Relaxed structures from a DFT study of these cases:
- an O vacancy with added H near the interface of amorphous HfO2 on amorphous InGaZn4O7
- an O vacancy near the interface of amorphous HfO2 on amorphous InGaZn4O7

They can include metastable forms and reference structures, such as a clean host or a free molecule. Learned potentials proposed many of the starting structures, and made any amorphous part.

A periodic cell (Ga11HHf40In11O156Zn44, charge +3), relaxed in r2SCAN:
263
Lattice="11 0 0 0 11 0 0 0 26.5684" pbc="T T T"
O 4.381 8.561 0.13
O 10.955 7.088 0.525
O 2.96 6.417 0.625
O 9.722 9.464 0.842
In 1.525 2.446 0.871
O 6.761 8.935 0.928
Zn 0.176 10.742 1.042
Zn 7.346 7.081 1.119
O 6.176 5.527 1.324
Zn 2.859 8.32 1.442
Zn 5.898 1.755 1.478
O 1.286 4.419 1.468
O 1.857 9.912 1.517
In 7.995 10.47 1.588
O 5.164 10.939 1.554
O 10.879 1.528 2.008
Zn 4.415 5.965 1.969
Zn 10.182 7.888 2.17
Zn 3.32 10.99 2.206
O 7.809 1.401 2.3
O 2.641 1.803 2.51
Zn 5.545 9.091 2.538
O 5.395 3.219 2.605
O 8.909 4.085 2.653
Zn 6.936 4.327 2.688
Ga 9.314 2.321 2.752
O 8.437 7.217 2.776
O 4.231 7.758 2.862
Zn 1.455 5.114 3.228
O 3.435 5.379 3.611
O 0.114 6.466 3.645
O 7.052 9.915 3.591
Zn 0.982 1.786 3.735
In 3.733 3.177 3.768
O 10.255 9.125 3.91
In 9.062 5.656 4.106
O 3.99 10.51 4.051
Zn 5.786 0.189 4.394
Zn 8.212 8.62 4.424
O 9.959 1.832 4.499
O 1.711 3.475 4.457
O 7.112 4.822 4.619
Ga 3.62 7.013 4.578
O 2.186 8.299 4.59
Zn 10.128 10.893 4.702
Ga 0.399 7.907 4.774
O 5.024 2.005 5.05
O 1.257 0.245 5.122
Ga 2.72 9.976 5.199
Zn 6.367 3.307 5.448
O 8.28 7.146 5.667
O 5.043 7.327 5.703
Zn 1.044 4.62 5.939
O 10.055 4.9 5.858
Zn 9.553 3.01 6.088
Zn 6.53 6.09 6.054
O 8.91 10.371 6.122
O 2.351 6.033 6.3
O 5.995 10.793 6.403
O 0.088 7.897 6.59
Ga 1.168 1.282 6.677
O 7.759 2.362 6.743
Zn 5.359 8.936 6.706
Zn 4.658 1.254 6.785
Ga 7.679 0.449 6.938
O 5.356 4.451 6.872
O 3.258 9.42 6.923
O 0.43 2.92 6.966
In 9.483 6.501 7.302
O 2.844 1.074 7.435
Zn 3.708 5.237 7.445
Zn 10.174 9.511 7.361
Zn 1.991 7.611 7.558
O 0.153 0.194 7.785
O 7.658 5.435 7.947
O 6.348 8.294 8.324
In 6.598 3.566 8.379
O 5.215 1.964 8.54
Ga 2.639 10.401 8.496
Zn 0.64 3.831 8.74
O 10.702 5.531 8.744
O 7.694 0.202 8.759
O 3.546 6.835 8.839
O 9.408 8.35 8.783
O 2.605 4.093 8.895
O 1.51 8.979 8.959
Zn 3.304 2.302 9.215
Zn 4.625 8.339 9.393
Ga 0.24 0.882 9.498
In 6.694 6.414 9.493
Zn 5.787 0.469 9.602
O 4.209 10.219 9.609
In 7.709 9.289 9.793
O 2.041 0.723 9.873
O 10.693 2.556 9.9
O 5.376 4.834 10.048
In 10.907 8.902 10.328
Zn 8.314 1.269 10.443
O 7.352 2.992 10.387
In 3.324 5.448 10.422
Ga 10.244 5.881 10.454
O 10.077 10.88 10.475
O 8.384 6.111 10.813
O 6.112 7.949 10.828
O 3.986 2.092 11.107
O 6.928 10.945 11.139
O 0.481 7.056 11.179
Zn 5.543 3.284 11.346
Zn 8.353 4.238 11.465
O 8.928 8.833 11.533
In 3.354 10.99 11.53
O 10.334 4.524 11.75
Zn 10.726 2.607 11.855
O 1.577 9.828 11.964
O 2.256 4.601 12.062
O 3.696 6.879 12.064
Zn 2.115 8.002 12.113
Zn 9.295 10.569 12.312
Zn 8.169 7.329 12.448
Ga 5.158 7.945 12.437
O 9.077 1.545 12.476
Zn 2.665 2.662 12.462
O 4.68 9.701 12.577
Zn 0.665 5.605 12.875
Zn 6.303 10.789 12.975
O 5.021 3.982 13.14
O 0.919 1.798 13.178
O 7.981 4.178 13.388
O 3.712 0.905 13.54
O 6.408 7.016 13.475
Zn 3.385 5.136 13.638
Zn 1.01 10.822 13.601
O 9.491 6.668 13.747
O 6.466 1.644 13.775
O 1.422 7.322 13.783
Ga 8.144 2.338 13.862
Zn 6.279 5.082 14.003
O 10.15 9.985 13.999
Zn 10.701 8.066 14.338
O 7.103 9.527 14.283
O 2.86 3.193 14.417
O 0.171 4.59 14.556
Hf 4.74 2.338 14.69
Zn 3.982 10.353 14.728
Hf 9.216 5.075 14.886
O 4.399 8.414 14.914
Hf 0.973 2.837 15.067
O 1.973 10.047 15.122
O 9.212 2.893 15.301
O 3.087 5.89 15.43
Hf 8.704 10.039 15.444
Hf 2.5 7.822 15.495
Hf 6.449 7.85 15.487
O 7.323 5.692 15.603
O 5.111 3.929 15.998
O 4.869 0.861 16.102
O 8.443 8.15 16.115
O 7.821 0.652 16.237
O 0.286 1.339 16.213
O 0.538 7.945 16.194
O 1.911 3.453 16.781
O 9.841 5.803 16.802
H 10.749 5.467 16.869
O 10.099 9.958 16.868
O 5.393 6.751 16.954
O 6.041 9.274 16.951
Hf 1.161 10.375 17.045
Hf 3.412 4.768 17.119
Hf 9.119 1.995 17.265
O 2.842 8.893 17.271
Hf 6.574 4.988 17.434
Hf 6.039 0.248 17.591
Hf 10.085 7.906 17.598
O 7.8 3.46 17.713
O 2.173 0.72 18.039
O 10.427 3.512 18.018
Hf 4.528 8.164 18.134
O 2.956 6.337 18.297
Hf 1.092 2.321 18.434
O 10.413 0.986 18.531
O 4.958 4.414 18.499
O 7.8 6.109 18.657
O 7.789 0.761 18.756
O 0.411 9.223 18.766
O 8.706 8.762 18.901
O 4.886 10.086 18.875
O 0.047 6.521 18.973
O 5.359 1.648 19.233
O 2.401 3.873 19.169
Hf 9.481 4.981 19.17
Hf 9.417 10.615 19.638
O 5.6 7.516 19.778
Hf 1.781 5.692 20.032
Hf 4.274 3.355 20.1
O 8.673 3.528 20.333
Hf 7.667 7.71 20.292
Hf 4.455 0.065 20.532
O 0.781 2.083 20.492
Hf 7.234 1.998 20.552
O 2.683 7.562 20.635
Hf 1.218 8.977 20.571
O 2.489 10.491 20.558
O 10.918 4.664 20.703
O 8.926 6.349 20.935
O 9.015 1.096 20.979
O 5.973 3.568 21.1
O 10.913 10.458 21.085
O 3.479 1.781 21.159
O 3.534 5.027 21.183
O 8.383 9.515 21.27
O 6.243 0.471 21.436
Hf 10.162 2.725 21.532
Hf 4.672 7.378 21.655
O 4.715 9.477 21.819
Hf 1.69 0.877 21.882
O 10.956 7.985 22.004
O 6.695 7.993 22.15
O 1.358 5.893 22.287
Hf 10.169 5.889 22.477
O 5.722 5.905 22.601
O 7.662 2.49 22.678
Hf 9.874 9.901 22.85
Hf 6.569 9.995 22.791
O 1.689 3.142 22.909
O 1.676 9.667 22.903
O 10.897 1.181 22.95
Hf 6.489 4.113 23.062
Hf 2.877 4.627 23.12
O 10.245 3.925 23.161
O 3.555 7.278 23.336
O 8.24 5.477 23.462
Hf 1.515 7.664 23.454
O 4.573 3.483 23.638
O 8.266 10.892 23.562
O 2.506 0.925 23.757
O 8.804 8.296 23.774
Hf 7.099 7.081 24.112
O 5.7 0.555 24.234
O 10.907 6.713 24.43
Hf 0.481 2.458 24.548
O 6.005 8.86 24.515
Hf 7.707 1.49 24.687
O 10.817 9.646 24.685
O 2.405 5.668 24.809
Hf 4.076 1.866 24.891
Zn 9.108 4.15 24.913
O 7.184 3.566 25.014
Hf 1.873 10.402 24.956
O 9.515 2.07 25.097
O 5.593 6.054 25.215
O 2.154 8.396 25.256
Hf 3.905 7.122 25.451
O 2.369 2.901 25.573
Hf 9.845 8.096 25.637
O 10.938 4.118 25.706
O 3.645 0.018 25.824
O 8.179 7.006 25.905
O 0.827 0.843 26.008
Hf 5.529 10.151 26.118
O 7.271 0.34 26.317
Zn 5.912 4.377 26.316
O 5.131 2.57 26.407
Hf 1.092 5.601 26.424

A periodic cell (Ga11HHf40In11O156Zn44, charge +3), relaxed in r2SCAN:
263
Lattice="11 0 0 0 11 0 0 0 26.5684" pbc="T T T"
O 4.363 8.552 0.185
O 10.954 7.084 0.504
O 2.96 6.412 0.64
O 9.721 9.459 0.824
In 1.483 2.441 0.884
O 6.738 8.938 0.97
Zn 7.344 7.086 1.109
Zn 0.177 10.727 1.054
O 6.176 5.528 1.305
Zn 5.891 1.772 1.49
O 1.255 4.417 1.474
Zn 2.847 8.298 1.487
O 1.85 9.897 1.548
In 7.999 10.467 1.578
O 5.154 10.957 1.57
O 10.86 1.514 2.022
Zn 4.421 5.962 1.983
Zn 10.18 7.879 2.153
Zn 3.307 10.991 2.222
O 7.802 1.405 2.271
O 2.626 1.804 2.515
O 5.386 3.235 2.611
Zn 5.539 9.086 2.591
O 8.901 4.085 2.657
Zn 6.928 4.344 2.689
Ga 9.299 2.321 2.76
O 8.436 7.218 2.769
O 4.231 7.744 2.898
Zn 1.451 5.12 3.226
O 3.428 5.372 3.616
O 0.111 6.479 3.639
O 7.058 9.932 3.601
Zn 0.971 1.789 3.744
In 3.723 3.177 3.771
O 10.248 9.137 3.904
In 9.061 5.662 4.106
O 4 10.508 4.056
Zn 5.791 0.205 4.405
Zn 8.217 8.626 4.42
O 9.946 1.836 4.505
O 1.701 3.479 4.459
O 7.109 4.834 4.62
Ga 3.603 6.994 4.616
O 2.181 8.307 4.595
Zn 10.124 10.899 4.711
Ga 0.392 7.922 4.769
O 1.26 0.252 5.128
O 5.024 2.015 5.054
Ga 2.724 9.98 5.202
Zn 6.364 3.322 5.459
O 8.284 7.154 5.665
O 5.041 7.33 5.721
Zn 1.051 4.633 5.938
O 10.06 4.911 5.857
Zn 9.557 3.022 6.096
Zn 6.534 6.101 6.062
O 8.916 10.379 6.136
O 2.373 6.048 6.284
O 6.002 10.805 6.411
O 0.09 7.906 6.588
Ga 1.175 1.295 6.68
Zn 5.37 8.945 6.709
Zn 4.667 1.266 6.793
O 7.764 2.376 6.75
Ga 7.686 0.461 6.949
O 5.364 4.463 6.884
O 3.265 9.433 6.925
O 0.438 2.934 6.966
In 9.487 6.514 7.302
O 2.851 1.09 7.44
Zn 10.183 9.521 7.374
Zn 3.718 5.255 7.46
Zn 1.995 7.628 7.558
O 0.155 0.21 7.786
O 7.668 5.451 7.956
O 6.362 8.306 8.325
In 6.61 3.584 8.393
O 5.23 1.978 8.543
Ga 2.646 10.415 8.497
Zn 0.645 3.842 8.742
O 10.717 5.549 8.736
O 7.702 0.217 8.771
O 3.538 6.85 8.842
O 9.415 8.365 8.8
O 2.61 4.111 8.898
O 1.506 9 8.95
Zn 3.316 2.321 9.211
Zn 4.634 8.348 9.386
Ga 0.243 0.893 9.5
In 6.712 6.431 9.509
Zn 5.795 0.482 9.607
O 4.217 10.232 9.608
In 7.719 9.302 9.813
O 2.045 0.737 9.877
O 10.688 2.566 9.89
O 5.383 4.856 10.055
In 10.92 8.922 10.34
Zn 8.317 1.299 10.449
O 7.368 3.027 10.408
In 3.329 5.464 10.434
Ga 10.26 5.896 10.446
O 10.082 10.896 10.487
O 8.403 6.131 10.826
O 6.108 7.976 10.822
O 4.002 2.111 11.093
O 6.94 10.966 11.149
O 0.484 7.076 11.18
Zn 5.555 3.303 11.355
In 3.36 0 11.522
Zn 8.373 4.265 11.514
O 8.941 8.848 11.565
O 10.362 4.535 11.73
Zn 10.725 2.618 11.845
O 1.583 9.816 11.948
O 2.261 4.617 12.072
O 3.71 6.894 12.074
Zn 2.112 7.983 12.116
Zn 9.288 10.599 12.32
Zn 2.678 2.678 12.446
Ga 5.171 7.968 12.441
O 9.084 1.568 12.491
Zn 8.22 7.32 12.482
O 4.686 9.725 12.589
Zn 0.634 5.583 12.911
Zn 6.311 10.828 12.983
O 0.927 1.792 13.15
O 5.025 4.004 13.154
O 8.036 4.218 13.434
O 3.709 0.929 13.511
O 6.44 7.043 13.456
Zn 1.026 10.824 13.568
Zn 3.38 5.137 13.662
O 6.48 1.688 13.77
O 9.515 6.647 13.806
O 1.403 7.305 13.79
Ga 8.163 2.393 13.875
Zn 6.332 5.103 13.939
O 10.153 10.013 14.02
Zn 10.691 8.093 14.293
O 7.065 9.553 14.297
O 2.855 3.2 14.408
O 0.178 4.557 14.584
Hf 4.74 2.344 14.682
Zn 4.003 10.351 14.692
O 4.39 8.379 14.883
Hf 0.977 2.798 15.039
Hf 9.264 5.138 15.086
O 2.007 10.047 15.076
O 9.246 2.899 15.333
Hf 8.68 10.036 15.431
O 3.052 5.876 15.465
Hf 2.51 7.819 15.471
Hf 6.439 7.825 15.488
O 7.256 5.687 15.599
O 5.059 3.882 16.041
O 4.843 0.82 16.059
O 8.448 8.144 16.052
O 7.76 0.669 16.179
O 0.304 1.271 16.185
O 0.5 8.136 16.167
O 1.909 3.375 16.785
O 9.713 5.829 16.94
O 6.031 9.244 16.942
Hf 1.088 10.332 16.949
O 5.375 6.729 16.965
O 9.959 10.088 16.988
Hf 3.39 4.723 17.138
Hf 9.038 1.918 17.216
H 10.755 4.312 17.297
O 2.813 8.833 17.254
Hf 6.55 4.955 17.437
Hf 6 0.21 17.563
O 7.79 3.414 17.65
Hf 10.074 7.822 17.56
O 10.513 3.61 17.929
O 2.136 0.612 18.032
Hf 4.489 8.115 18.142
O 2.968 6.303 18.332
Hf 1.144 2.225 18.441
O 4.948 4.388 18.518
O 10.354 1.169 18.583
O 7.781 0.675 18.708
O 0.338 9.259 18.746
O 7.668 6.024 18.785
O 8.666 8.653 18.816
O 4.83 10.063 18.83
O 0.082 6.58 19.047
O 5.354 1.615 19.209
O 2.411 3.835 19.162
Hf 9.451 5.081 19.228
Hf 9.466 10.532 19.528
O 5.589 7.559 19.794
Hf 1.799 5.665 20.048
Hf 4.287 3.329 20.118
O 8.721 3.456 20.213
Hf 7.66 7.705 20.299
Hf 4.437 0.037 20.491
Hf 7.264 1.93 20.521
O 0.829 2.059 20.504
Hf 1.202 8.926 20.51
O 2.487 10.436 20.512
O 2.707 7.551 20.637
O 10.925 4.645 20.697
O 9.028 1.014 20.94
O 8.943 6.33 20.948
O 6.005 3.514 21.091
O 8.561 9.42 21.135
O 10.97 10.451 21.057
O 3.479 1.732 21.156
O 3.562 5.013 21.179
O 6.244 0.411 21.393
Hf 10.167 2.676 21.493
Hf 4.68 7.387 21.653
Hf 1.688 0.791 21.873
O 4.633 9.487 21.852
O 10.99 7.991 21.997
O 6.692 8.092 22.164
O 1.374 5.894 22.284
O 5.807 5.917 22.542
Hf 10.204 5.865 22.495
O 7.711 2.47 22.64
Hf 9.829 9.88 22.768
O 10.9 1.175 22.918
O 1.751 9.681 22.908
Hf 6.371 10.061 22.903
O 1.726 3.198 22.95
Hf 6.52 4.094 23.039
O 10.252 3.892 23.126
Hf 2.919 4.665 23.134
O 3.568 7.214 23.331
Hf 1.537 7.683 23.439
O 8.259 5.452 23.487
O 8.195 10.83 23.506
O 4.603 3.486 23.64
O 8.839 8.241 23.73
O 2.438 0.967 23.786
Hf 7.113 7.088 24.073
O 5.659 0.549 24.224
O 10.938 6.697 24.42
Hf 0.523 2.442 24.517
O 5.92 8.816 24.568
O 10.823 9.628 24.627
Hf 7.743 1.459 24.666
O 2.434 5.66 24.841
Hf 4.046 1.894 24.914
Zn 9.128 4.111 24.89
O 7.195 3.517 24.989
Hf 1.859 10.398 24.958
O 9.538 2.029 25.065
O 5.599 6.032 25.178
O 2.182 8.394 25.244
Hf 3.925 7.124 25.466
O 2.376 2.901 25.614
Hf 9.858 8.094 25.604
O 10.951 4.095 25.685
O 3.636 0.023 25.821
O 8.163 7.058 25.89
O 0.821 0.833 26.023
Hf 5.497 10.139 26.181
O 7.273 0.304 26.281
Zn 5.927 4.374 26.286
O 5.139 2.57 26.408
Hf 1.096 5.59 26.42

A periodic cell (Ga11HHf40In11O156Zn44, charge +3), relaxed in r2SCAN:
263
Lattice="11 0 0 0 11 0 0 0 26.5684" pbc="T T T"
O 4.382 8.557 0.139
O 10.949 7.081 0.517
O 2.952 6.418 0.647
O 9.728 9.457 0.839
In 1.522 2.437 0.865
O 6.762 8.928 0.937
Zn 0.182 10.733 1.042
Zn 7.345 7.071 1.113
O 6.18 5.511 1.31
Zn 5.898 1.756 1.473
O 1.276 4.407 1.472
Zn 2.863 8.315 1.462
O 1.864 9.909 1.526
O 5.17 10.939 1.541
In 8.002 10.463 1.583
O 10.882 1.52 2.01
Zn 4.428 5.963 1.973
Zn 10.183 7.885 2.161
Zn 3.329 10.993 2.2
O 7.814 1.4 2.282
O 2.645 1.802 2.506
Zn 5.547 9.095 2.545
O 5.403 3.21 2.611
Ga 9.317 2.317 2.747
O 8.914 4.081 2.65
Zn 6.942 4.323 2.682
O 8.44 7.213 2.772
O 4.241 7.752 2.873
Zn 1.464 5.117 3.223
O 3.442 5.376 3.612
O 0.122 6.474 3.641
O 7.059 9.922 3.593
Zn 0.986 1.786 3.729
In 3.736 3.174 3.765
O 10.252 9.132 3.911
O 4.007 10.514 4.045
In 9.071 5.654 4.099
Zn 5.798 0.199 4.401
Zn 8.215 8.614 4.409
O 9.959 1.834 4.498
O 1.715 3.475 4.455
O 7.119 4.826 4.614
Ga 3.618 7.007 4.591
O 2.192 8.308 4.588
Zn 10.126 10.898 4.709
Ga 0.403 7.918 4.768
O 1.27 0.253 5.12
O 5.029 2.013 5.058
Ga 2.733 9.984 5.191
Zn 6.371 3.318 5.45
O 8.287 7.15 5.663
O 5.048 7.336 5.706
Zn 1.059 4.631 5.931
O 10.066 4.907 5.852
Zn 6.537 6.102 6.042
Zn 9.564 3.017 6.085
O 8.923 10.386 6.144
O 2.371 6.046 6.287
O 6.009 10.807 6.411
O 0.098 7.908 6.587
Ga 1.183 1.296 6.67
Zn 5.373 8.947 6.701
Zn 4.674 1.266 6.796
O 7.771 2.373 6.753
O 5.373 4.473 6.878
O 3.271 9.44 6.918
Ga 7.689 0.46 6.956
O 0.444 2.933 6.96
In 9.496 6.512 7.291
O 2.856 1.097 7.441
Zn 10.191 9.52 7.373
Zn 3.723 5.259 7.453
Zn 1.997 7.626 7.559
O 0.17 0.206 7.78
O 7.685 5.445 7.956
O 6.369 8.312 8.316
In 6.618 3.586 8.378
O 5.232 1.986 8.548
Ga 2.651 10.419 8.491
Zn 0.65 3.847 8.73
O 10.741 5.565 8.723
O 7.695 0.219 8.784
O 3.545 6.858 8.837
O 9.424 8.37 8.804
O 2.614 4.117 8.901
O 1.517 9.003 8.954
Zn 3.313 2.324 9.21
Zn 4.639 8.357 9.377
Ga 0.248 0.894 9.49
In 6.721 6.438 9.491
Zn 5.793 0.493 9.621
O 4.222 10.241 9.602
In 7.723 9.306 9.816
O 2.048 0.74 9.878
O 10.691 2.567 9.875
O 5.381 4.875 10.054
In 10.929 8.932 10.343
Zn 8.324 1.32 10.434
O 7.365 3.044 10.398
In 3.324 5.478 10.431
Ga 10.277 5.921 10.429
O 10.086 10.896 10.476
O 8.42 6.158 10.808
O 6.123 7.977 10.809
O 3.997 2.119 11.099
O 6.937 0.01 11.181
O 0.496 7.091 11.187
Zn 5.54 3.331 11.329
In 3.358 0.004 11.525
Zn 8.395 4.29 11.469
O 8.926 8.858 11.571
O 10.384 4.547 11.698
Zn 10.776 2.638 11.827
O 1.581 9.837 11.969
O 2.281 4.625 12.086
O 3.716 6.89 12.07
Zn 2.137 8.009 12.129
Zn 9.277 10.617 12.302
O 9.108 1.597 12.444
Ga 5.179 7.961 12.419
Zn 2.682 2.684 12.458
Zn 8.23 7.312 12.49
O 4.67 9.701 12.553
Zn 0.637 5.599 12.9
Zn 6.258 10.825 12.988
O 0.94 1.809 13.164
O 5.062 3.957 13.175
O 8.05 4.272 13.389
O 3.83 0.923 13.518
O 6.432 7.064 13.472
Zn 1.014 10.842 13.595
Zn 3.369 5.139 13.69
Ga 8.241 2.482 13.803
O 9.507 6.651 13.827
O 1.423 7.324 13.79
Zn 6.344 5.119 13.935
O 6.611 1.647 14.024
O 10.143 9.988 13.991
Zn 10.708 8.075 14.276
O 7.012 9.6 14.345
O 2.848 3.188 14.415
O 0.178 4.589 14.558
Hf 4.732 2.38 14.723
Zn 3.98 10.387 14.77
O 4.365 8.423 14.912
Hf 0.947 2.841 15.079
Hf 9.281 5.156 15.148
O 1.982 10.104 15.124
H 7.147 1.026 15.341
O 9.253 2.929 15.318
Hf 8.699 9.958 15.404
O 3.033 5.907 15.478
Hf 6.383 7.834 15.523
Hf 2.485 7.861 15.504
O 7.242 5.672 15.607
O 8.412 8.118 16.046
O 7.686 0.67 16.126
O 4.864 0.843 16.109
O 0.2 1.277 16.128
O 5.014 3.912 16.05
O 0.467 8.159 16.159
O 1.913 3.382 16.793
O 9.692 5.867 16.97
O 5.338 6.719 16.975
O 6.002 9.233 17
O 9.868 10.079 16.997
Hf 1.028 10.418 17.01
Hf 3.369 4.75 17.154
Hf 9.156 1.979 17.253
O 2.794 8.853 17.285
Hf 6.541 4.938 17.447
O 7.732 3.365 17.597
Hf 10.083 7.821 17.583
Hf 5.936 0.19 17.662
O 2.116 0.706 17.997
O 10.412 3.463 17.97
Hf 4.443 8.08 18.187
O 2.977 6.331 18.362
O 10.441 0.987 18.541
Hf 1.084 2.315 18.486
O 4.925 4.369 18.523
O 7.78 0.668 18.65
O 0.343 9.262 18.74
O 7.684 5.977 18.769
O 8.69 8.624 18.879
O 4.792 10.037 18.91
O 0.101 6.587 19.046
Hf 9.523 5.007 19.103
O 5.341 1.592 19.236
O 2.385 3.872 19.187
Hf 9.426 10.521 19.54
O 5.573 7.489 19.806
Hf 4.258 3.341 20.132
Hf 1.774 5.681 20.078
O 8.679 3.469 20.191
Hf 7.648 7.634 20.296
Hf 7.245 1.948 20.475
O 0.751 2.078 20.523
Hf 1.188 8.939 20.52
O 2.462 10.457 20.547
Hf 4.429 0.03 20.573
O 10.909 4.639 20.677
O 2.691 7.566 20.665
O 9.001 1.025 20.885
O 8.941 6.307 20.936
O 5.985 3.502 21.089
O 10.908 10.425 21.056
O 3.45 1.749 21.155
O 3.559 5.018 21.198
O 8.399 9.463 21.223
O 6.25 0.45 21.425
Hf 10.07 2.691 21.519
Hf 4.675 7.355 21.676
Hf 1.65 0.837 21.871
O 4.701 9.46 21.86
O 10.96 7.968 21.992
O 6.689 7.976 22.159
O 1.368 5.875 22.285
Hf 10.185 5.861 22.467
O 7.805 2.515 22.593
O 5.751 5.871 22.604
Hf 9.872 9.868 22.81
Hf 6.573 9.977 22.788
O 10.875 1.165 22.936
O 1.727 3.159 22.938
O 1.669 9.664 22.902
Hf 6.531 4.076 23.019
O 10.266 3.903 23.142
Hf 2.914 4.63 23.149
O 3.554 7.227 23.35
Hf 1.519 7.662 23.439
O 8.257 5.454 23.47
O 8.274 10.881 23.525
O 4.604 3.46 23.62
O 2.472 0.927 23.754
O 8.8 8.279 23.761
Hf 7.101 7.058 24.112
O 5.719 0.553 24.214
O 10.918 6.707 24.42
Hf 0.505 2.446 24.524
O 6.015 8.848 24.519
Hf 7.734 1.457 24.679
O 10.81 9.635 24.667
O 2.414 5.643 24.841
Hf 4.081 1.853 24.877
Zn 9.123 4.12 24.89
Hf 1.865 10.392 24.95
O 7.181 3.521 24.97
O 9.53 2.058 25.092
O 5.588 6.051 25.225
O 2.158 8.386 25.244
Hf 3.897 7.111 25.471
O 2.387 2.879 25.579
Hf 9.849 8.087 25.62
O 10.954 4.1 25.694
O 3.657 10.998 25.793
O 8.181 7 25.902
O 0.83 0.83 26.011
Hf 5.535 10.135 26.114
O 7.296 0.314 26.296
Zn 5.915 4.36 26.285
O 5.136 2.556 26.396
Hf 1.087 5.589 26.43
